Relaxed point defects in ErOF (R-3m)

Each is one defect in a periodic cell, named by the atoms that it adds and removes. Nearby atoms may have rearranged, and its site needn't be the most stable one. Unless it was free, the lattice is the bulk crystal's, which may come from another functional.

One interstitial Na atom (Er22F22NaO22, charge -1), loosely relaxed in r2SCAN:
67
Lattice="7.4895 -6.4861 0 -7.4895 -2.162 6.207 -1.8724 -7.5671 -6.207" pbc="T T T"
F -0.001 -8.673 -5.542
Er 3.783 -12.941 -4.505
Er -1.952 -9.7 -4.426
Er 1.92 -9.706 -4.423
O 1.998 -13.999 -3.994
O -0.007 -10.783 -3.954
O 3.751 -10.796 -3.94
O -1.868 -7.561 -3.935
O 1.873 -7.56 -3.947
O 5.606 -9.748 -2.269
O -0.005 -6.496 -2.263
O 0.005 -12.854 -2.175
O -5.507 -9.784 -2.205
O -1.889 -9.712 -2.231
O 1.89 -9.713 -2.236
O -3.737 -6.478 -2.243
Er -5.693 -7.624 -1.767
Er -0.051 -4.35 -1.787
Er -3.726 -10.857 -1.696
Er -0.003 -10.766 -1.694
Er 3.736 -10.83 -1.682
Er -1.899 -7.561 -1.68
Er 5.575 -7.603 -1.704
Er 1.87 -7.547 -1.707
F -5.635 -11.925 -0.662
F -1.895 -11.891 -0.656
F 1.889 -11.881 -0.661
F -3.741 -8.648 -0.654
F 0.006 -8.625 -0.661
F 3.735 -8.646 -0.656
F -1.854 -5.4 -0.682
F 1.87 -5.384 -0.665
F 0.026 -2.197 -0.674
F -7.499 -8.664 -0.604
Na 1.869 -3.241 -0.004
F 1.878 -7.558 0.6
F -1.867 -14.06 0.652
F -3.768 -10.82 0.68
F -0.021 -10.824 0.659
F -5.629 -7.594 0.658
F -1.88 -7.572 0.653
F 5.645 -7.576 0.663
F -3.727 -4.33 0.653
F 0.016 -4.293 0.657
F 3.717 -4.29 0.67
Er -1.868 -11.875 1.68
Er -7.491 -8.673 1.704
Er -3.723 -8.659 1.677
Er -5.618 -5.454 1.692
Er -1.895 -5.364 1.693
Er 0.072 -8.596 1.763
Er 3.652 -8.59 1.775
Er 1.877 -5.606 1.857
O 1.864 -9.853 2.173
O -1.885 -9.742 2.241
O -7.512 -6.507 2.233
O -3.732 -6.508 2.228
O -0.113 -6.435 2.201
O -1.887 -3.232 2.269
O -3.753 -8.658 3.932
O -1.86 -5.421 3.935
O -0.13 -8.706 3.99
O -5.614 -5.437 3.951
Er -5.625 -3.045 4.347
Er -3.668 -6.519 4.423
Er 0.089 -6.549 4.429
F -1.905 -7.563 5.541

One interstitial Na atom (Er50F50NaO50, charge +1), relaxed in r2SCAN:
151
Lattice="-9.3618 -5.4051 6.207 0 10.8101 6.207 -9.3618 5.4051 -6.207" pbc="T T T"
O -9.369 5.401 -3.978
O -13.103 3.245 -2.259
O -9.364 3.235 -2.278
O -5.614 3.235 -2.278
O -11.243 6.489 -2.277
O -9.368 9.737 -2.279
O -7.49 6.486 -2.25
Er -9.431 5.365 -1.8
Er -5.546 5.365 -1.8
Er -7.49 8.729 -1.801
Er -14.98 2.162 -1.718
Er -11.24 2.158 -1.718
Er -7.489 2.164 -1.719
Er -3.737 2.159 -1.718
Er -13.113 5.402 -1.718
Er -11.232 8.648 -1.719
Er -9.361 11.9 -1.719
F -16.85 1.082 -0.674
F -13.102 1.085 -0.679
F -9.358 1.092 -0.67
F -5.62 1.092 -0.671
F -1.875 1.085 -0.681
F -14.974 4.327 -0.679
F -11.223 4.331 -0.678
F -3.755 4.332 -0.679
F -7.488 4.355 -0.67
F -13.095 7.566 -0.67
F -9.334 7.556 -0.672
F -5.643 7.552 -0.67
F -11.226 10.803 -0.671
F -7.489 10.796 -0.679
F -9.36 14.049 -0.681
Na -7.488 6.486 -0.001
F -14.974 2.165 0.671
F -11.225 2.173 0.669
F -7.489 2.177 0.678
F -3.753 2.172 0.67
F -13.093 5.408 0.669
F -9.335 5.424 0.668
F -5.642 5.421 0.671
F -11.221 8.641 0.678
F -7.491 8.616 0.675
F -9.358 11.88 0.67
Er -16.851 1.082 1.694
Er -13.089 1.09 1.685
Er -9.361 1.075 1.716
Er -5.616 1.074 1.717
Er -1.888 1.09 1.685
Er -14.963 4.336 1.685
Er -11.232 4.326 1.718
Er -3.746 4.326 1.718
Er -13.112 7.571 1.716
Er -11.24 10.814 1.716
Er -7.489 10.809 1.718
Er -9.363 14.035 1.685
Er -7.489 4.244 1.8
Er -9.43 7.608 1.799
Er -5.547 7.608 1.8
O -14.969 -0.004 2.229
O -13.097 3.249 2.25
O -1.88 3.249 2.249
O -16.85 3.253 2.229
O -7.488 12.963 2.249
O -11.229 0.003 2.251
O -7.489 0.004 2.257
O -3.748 0.002 2.251
O -9.368 3.238 2.277
O -5.61 3.237 2.278
O -14.974 6.489 2.251
O -11.242 6.484 2.277
O -7.488 6.485 2.25
O -3.734 6.485 2.277
O -13.103 9.728 2.257
O -9.364 9.738 2.277
O -5.613 9.739 2.277
O -11.234 12.968 2.251
O -11.236 -2.159 3.947
O -7.488 -2.159 3.95
O -13.097 1.085 3.929
O -14.972 4.331 3.929
O -16.85 7.565 3.947
O -14.976 10.81 3.95
O -9.364 1.081 3.954
O -5.613 1.08 3.955
O -11.241 4.321 3.956
O -7.49 4.315 3.978
O -3.737 4.32 3.957
O -13.108 7.566 3.954
O -9.369 7.572 3.977
O -5.609 7.572 3.977
O -1.868 7.566 3.954
O -11.234 10.815 3.954
O -7.489 10.82 3.956
O -3.744 10.815 3.954
Er -9.359 -3.243 4.489
Er -11.226 -0.002 4.489
Er -7.488 0.002 4.495
Er -13.107 3.244 4.488
Er -9.376 3.234 4.521
Er -5.602 3.233 4.521
Er -14.977 6.494 4.489
Er -11.25 6.479 4.52
Er -7.489 6.486 4.512
Er -3.728 6.479 4.521
Er -16.85 9.732 4.489
Er -13.105 9.73 4.494
Er -9.363 9.748 4.521
Er -5.615 9.748 4.521
Er -1.872 9.73 4.494
F -9.365 -1.077 5.527
F -11.245 2.161 5.537
F -7.489 2.161 5.538
F -13.114 5.397 5.536
F -9.365 5.404 5.536
F -5.613 5.403 5.536
F -14.978 8.644 5.527
F -11.235 8.65 5.537
F -3.743 8.649 5.537
F -7.489 8.653 5.536
F -9.365 -3.24 6.878
F -11.245 0.003 6.877
F -7.488 0.002 6.875
F -13.119 3.236 6.884
F -9.365 3.242 6.884
F -5.61 3.241 6.884
F -14.983 6.475 6.876
F -11.238 6.485 6.884
F -7.488 6.487 6.877
F -3.739 6.484 6.885
F -16.85 9.726 6.878
F -13.104 9.73 6.875
F -9.361 9.736 6.884
F -5.617 9.735 6.885
F -1.874 9.729 6.876
Er -9.376 -1.069 7.891
Er -11.227 2.167 7.923
Er -7.488 2.163 7.917
Er -13.099 5.41 7.923
Er -9.359 5.407 7.922
Er -5.618 5.407 7.922
Er -14.976 8.631 7.892
Er -11.233 8.65 7.917
Er -7.489 8.647 7.922
Er -3.744 8.649 7.917
O -9.364 1.085 8.457
O -11.235 4.324 8.463
O -7.488 4.323 8.461
O -13.105 7.564 8.457
O -9.362 7.569 8.461
O -5.615 7.568 8.461
O -9.362 5.405 10.157
